Relaxed structures: Pm-3m BaSnO3(100) on F-43m BN(100)

4 cells of BaSnO3(100) on 10 of BN(100), with [001] along [02-1]; the film is strained by −2.1% and −2.1% in the plane and +1.5% along its normal. The learned potential PET-MAD placed the film on the substrate, for up to three pairs of terminations. DFT then relaxed up to 6 Å on each side of the interface, with the rest of the substrate held and the rest of the film rigid, and the same atoms of each slab alone.

The strained slab of Pm-3m BaSnO3(100) alone (20 Ba, 60 O and 20 Sn atoms), relaxed in r2SCAN+rVV10:
100
Lattice="-2.5531 7.6592 0 -7.6592 -2.5531 0 0 0 32" pbc="T T F"
O -8.197 -0.681 6.613
O -4.367 0.595 6.613
O -6.92 1.872 6.612
O -9.473 3.148 6.613
O -3.091 3.148 6.612
O -5.644 4.425 6.613
O -8.197 5.701 6.612
O -4.367 6.978 6.612
Sn -6.282 -0.043 6.652
Sn -2.453 1.233 6.652
Sn -7.559 3.787 6.652
Sn -3.729 5.063 6.652
O -6.282 -0.043 8.693
Ba -8.835 1.234 8.65
O -2.453 1.234 8.693
Ba -5.005 2.51 8.65
O -7.559 3.787 8.693
Ba -10.111 5.063 8.65
O -3.729 5.063 8.693
Ba -6.282 6.34 8.65
O -8.197 -0.681 10.774
Sn -6.282 -0.042 10.784
O -4.367 0.596 10.774
Sn -2.452 1.234 10.784
O -6.92 1.872 10.775
O -9.473 3.149 10.774
O -3.091 3.149 10.775
Sn -7.558 3.787 10.784
O -5.644 4.426 10.774
Sn -3.729 5.064 10.784
O -8.197 5.702 10.775
O -4.367 6.979 10.775
O -6.282 -0.042 12.865
Ba -8.835 1.235 12.865
O -2.452 1.235 12.865
Ba -5.005 2.511 12.865
O -7.558 3.788 12.865
Ba -10.111 5.064 12.865
O -3.729 5.064 12.865
Ba -6.282 6.341 12.865
O -8.197 -0.68 14.959
Sn -6.282 -0.042 14.959
O -4.367 0.597 14.959
Sn -2.452 1.235 14.959
O -6.92 1.873 14.959
O -9.473 3.15 14.959
O -3.091 3.15 14.959
Sn -7.558 3.788 14.959
O -5.644 4.426 14.959
Sn -3.729 5.064 14.959
O -8.197 5.703 14.959
O -4.367 6.979 14.959
O -6.282 -0.042 17.052
Ba -8.835 1.235 17.052
O -2.452 1.235 17.052
Ba -5.005 2.511 17.052
O -7.558 3.788 17.052
Ba -10.111 5.064 17.052
O -3.729 5.064 17.052
Ba -6.282 6.341 17.052
O -8.197 -0.68 19.145
Sn -6.282 -0.042 19.145
O -4.367 0.597 19.145
Sn -2.452 1.235 19.145
O -6.92 1.873 19.145
O -9.473 3.15 19.145
O -3.091 3.15 19.145
Sn -7.558 3.788 19.145
O -5.644 4.426 19.145
Sn -3.729 5.064 19.145
O -8.197 5.703 19.145
O -4.367 6.979 19.145
O -6.283 -0.042 21.234
Ba -8.836 1.232 21.211
O -2.454 1.235 21.234
Ba -5.006 2.508 21.211
O -7.56 3.788 21.234
Ba -10.112 5.061 21.211
O -3.73 5.064 21.234
Ba -6.283 6.338 21.211
O -8.197 -0.682 23.315
Sn -6.282 -0.044 23.334
O -4.368 0.595 23.315
Sn -2.452 1.233 23.334
O -6.92 1.871 23.315
O -9.474 3.148 23.315
O -3.091 3.147 23.315
Sn -7.559 3.786 23.334
O -5.644 4.424 23.315
Sn -3.729 5.062 23.334
O -8.197 5.7 23.315
O -4.367 6.977 23.315
Ba -8.834 1.232 25.305
Ba -5.004 2.509 25.305
Ba -10.11 5.062 25.305
Ba -6.281 6.338 25.305
O -6.286 -0.045 25.398
O -2.456 1.231 25.398
O -7.562 3.784 25.398
O -3.732 5.061 25.398

The strained slab of Pm-3m BaSnO3(100) alone (20 Ba, 60 O and 20 Sn atoms), relaxed in r2SCAN+rVV10:
100
Lattice="-2.5531 7.6592 0 -7.6592 -2.5531 0 0 0 32" pbc="T T F"
O -8.233 0.52 6.602
O -4.404 1.797 6.602
O -9.51 4.35 6.602
O -5.68 5.627 6.602
Ba -5.68 -0.756 6.682
Ba -1.851 0.52 6.682
Ba -6.957 3.074 6.682
Ba -3.127 4.35 6.682
O -7.771 -1.453 8.686
O -3.589 -0.059 8.686
Sn -8.233 0.521 8.663
O -6.26 0.982 8.687
Sn -4.404 1.797 8.662
O -8.695 2.495 8.686
O -2.548 2.612 8.686
O -5.218 3.653 8.686
Sn -9.51 4.351 8.663
O -7.654 5.165 8.686
Sn -5.68 5.627 8.663
O -3.707 6.089 8.687
Ba -5.68 -0.755 10.794
O -8.233 0.521 10.77
Ba -1.85 0.521 10.794
O -4.404 1.798 10.77
Ba -6.957 3.074 10.794
O -9.51 4.351 10.77
Ba -3.127 4.351 10.794
O -5.68 5.627 10.77
O -7.595 -1.393 12.861
O -3.765 -0.116 12.861
Sn -8.233 0.522 12.861
O -6.318 1.16 12.861
Sn -4.403 1.798 12.861
O -8.871 2.437 12.861
O -2.489 2.437 12.861
O -5.042 3.713 12.861
Sn -9.509 4.351 12.861
O -7.595 4.99 12.861
Sn -5.68 5.628 12.861
O -3.765 6.266 12.861
Ba -5.68 -0.755 14.954
O -8.233 0.522 14.954
Ba -1.85 0.522 14.954
O -4.403 1.798 14.954
Ba -6.956 3.075 14.954
O -9.509 4.351 14.954
Ba -3.127 4.351 14.954
O -5.68 5.628 14.954
O -7.595 -1.393 17.048
O -3.765 -0.116 17.048
Sn -8.233 0.522 17.048
O -6.318 1.16 17.048
Sn -4.403 1.798 17.048
O -8.871 2.437 17.048
O -2.489 2.437 17.048
O -5.042 3.713 17.048
Sn -9.509 4.351 17.048
O -7.595 4.99 17.048
Sn -5.68 5.628 17.048
O -3.765 6.266 17.048
Ba -5.68 -0.755 19.141
O -8.233 0.522 19.141
Ba -1.85 0.522 19.141
O -4.403 1.798 19.141
Ba -6.956 3.075 19.141
O -9.509 4.351 19.141
Ba -3.127 4.351 19.141
O -5.68 5.628 19.141
O -7.594 -1.393 21.229
O -3.764 -0.117 21.229
Sn -8.233 0.521 21.223
O -6.318 1.16 21.23
Sn -4.403 1.797 21.223
O -8.87 2.436 21.229
O -2.489 2.437 21.23
O -5.041 3.713 21.229
Sn -9.509 4.351 21.223
O -7.595 4.99 21.23
Sn -5.68 5.627 21.223
O -3.765 6.266 21.23
O -8.234 0.52 23.313
O -4.405 1.797 23.313
O -9.511 4.35 23.313
O -5.681 5.626 23.313
Ba -5.68 -0.758 23.364
Ba -1.851 0.518 23.364
Ba -6.957 3.071 23.364
Ba -3.127 4.348 23.364
O -7.596 -1.396 25.404
O -3.766 -0.119 25.404
Sn -8.234 0.519 25.363
O -6.318 1.156 25.401
Sn -4.404 1.796 25.363
O -8.872 2.434 25.404
O -2.489 2.433 25.401
O -5.043 3.71 25.404
Sn -9.51 4.349 25.363
O -7.595 4.986 25.401
Sn -5.681 5.625 25.363
O -3.765 6.263 25.401
